Relaxed point defects in Nb2O5 (C2/m)

Each is one defect in a periodic cell, named by the atoms that it adds and removes. Nearby atoms may have rearranged, and its site needn't be the most stable one. Unless it was free, the lattice is the bulk crystal's, which may come from another functional.

Zr in place of one Nb atom (Nb39O100Zr, charge +1), relaxed in r2SCAN:
140
Lattice="-12.8957 0 -0.0153 -6.3405 9.5598 -7.9721 -6.3405 -9.5598 -7.9721" pbc="T T T"
Zr -23.706 0.013 -15.833
O -12.765 0.014 -15.628
O -21.003 -1.742 -14.021
O -14.847 0.03 -14.016
O -17.272 -1.828 -13.861
O -22.975 0.536 -13.869
O -21.801 1.375 -13.86
O -17.107 1.869 -13.872
O -12.659 0.026 -12.309
O -19.224 1.888 -12.27
Nb -14.612 -3.827 -12.239
Nb -21.064 -1.9 -12.23
Nb -14.599 0 -12.246
Nb -14.642 3.808 -12.236
O -21.582 -3.819 -12.112
O -16.797 -3.827 -12.06
O -10.377 -1.89 -12.089
O -21.562 3.781 -12.136
O -15.099 -1.911 -11.967
Nb -21.075 1.883 -11.993
O -12.746 -3.8 -11.856
O -19.185 -1.907 -11.903
O -15.143 1.897 -11.87
O -16.817 3.81 -11.941
O -12.757 3.827 -11.927
O -16.792 -0.007 -11.838
Nb -10.848 -3.809 -11.685
Nb -17.292 -1.931 -11.679
O -21.569 -0.033 -11.695
Nb -10.861 -0.003 -11.654
Nb -17.32 1.898 -11.716
O -10.377 1.916 -11.653
Nb -10.875 3.836 -11.682
O -14.441 -0.049 -10.063
O -14.709 3.92 -10.055
O -8.326 5.658 -10.054
O -8.269 -5.638 -10.046
O -14.777 -3.909 -10.049
O -8.278 -2.083 -10.024
O -8.07 2.004 -10.043
O -17.27 -5.597 -9.902
O -10.758 -3.757 -9.89
O -17.266 -2.032 -9.882
O -11.095 -0.163 -9.889
O -17.543 1.939 -9.932
O -10.826 3.98 -9.886
O -17.221 5.777 -9.884
Nb -14.696 -7.651 -8.299
Nb -14.687 -3.85 -8.253
Nb -14.654 -0.025 -8.27
Nb -14.682 3.823 -8.259
Nb -8.246 5.73 -8.255
O -16.826 -7.59 -8.18
Nb -8.251 -5.75 -8.25
Nb -8.236 -1.957 -8.234
Nb -14.683 7.612 -8.246
O -8.786 -7.655 -8.09
O -12.791 -3.824 -8.082
O -16.842 -0.013 -8.078
O -8.739 -0.002 -8.144
O -15.195 1.89 -8.113
O -10.412 1.892 -8.094
Nb -8.207 1.896 -8.147
O -19.247 5.75 -8.082
O -19.254 -5.765 -8.02
O -10.449 -5.753 -7.961
O -19.24 -1.925 -7.996
O -15.172 -1.922 -8.016
O -16.864 3.798 -7.996
O -12.794 3.782 -8
O -8.715 3.79 -7.95
O -12.792 7.569 -7.997
O -8.747 7.638 -7.996
O -8.74 -3.848 -7.861
O -10.401 -1.914 -7.892
O -15.171 5.705 -7.868
O -15.143 -5.755 -7.844
O -16.848 -3.838 -7.842
O -12.807 0.008 -7.786
O -6.362 1.852 -7.829
O -10.395 5.715 -7.839
O -16.826 7.611 -7.809
Nb -10.964 -7.668 -7.687
Nb -17.371 -5.753 -7.702
Nb -10.926 -3.839 -7.692
Nb -17.354 -1.913 -7.703
Nb -10.909 -0.003 -7.699
Nb -17.324 1.889 -7.708
Nb -10.913 3.798 -7.708
Nb -17.373 5.713 -7.696
Nb -10.914 7.643 -7.687
O -12.894 -7.66 -7.645
O -8.282 -5.857 -6.06
O -14.625 -3.751 -6.069
O -8.271 -1.783 -6.051
O -14.861 0.033 -6.06
O -8.423 1.812 -6.076
O -14.745 3.698 -6.068
O -8.196 5.74 -6.065
O -17.415 -5.904 -5.905
O -11.013 -3.855 -5.896
O -17.353 -1.809 -5.905
O -10.765 0.084 -5.902
O -17.251 1.867 -5.92
O -10.921 3.686 -5.909
O -17.479 5.622 -5.901
Nb -14.724 -3.819 -4.279
Nb -8.284 -1.904 -4.254
Nb -14.76 0.008 -4.268
Nb -8.29 1.897 -4.262
Nb -14.743 3.81 -4.272
O -12.84 0.041 -4.155
O -6.397 1.893 -4.174
O -8.8 -3.827 -4.122
O -4.003 -3.833 -4.086
O -8.786 3.805 -4.066
O -15.225 -1.911 -3.993
O -10.477 -1.903 -4.023
O -6.402 -1.928 -3.963
O -12.856 3.814 -3.981
O -12.854 -3.844 -3.893
O -8.78 0.005 -3.877
O -4.018 -0.001 -3.854
O -15.265 1.91 -3.909
O -4.028 3.82 -3.934
Nb -10.995 -0.005 -3.764
O -10.451 1.902 -3.837
Nb -10.96 -3.823 -3.711
Nb -4.511 -1.933 -3.701
Nb -4.543 1.917 -3.685
Nb -10.965 3.839 -3.721
O -8.387 -2.055 -2.073
O -1.704 -0.041 -2.054
O -8.117 2.045 -2.088
O -4.496 -2.029 -1.908
O -11.134 -0.105 -1.936
O -4.766 1.944 -1.897
Nb -1.886 -0.003 -0.259
O -8.789 -0.007 -0.225
O -4.115 -0.004 -0.072
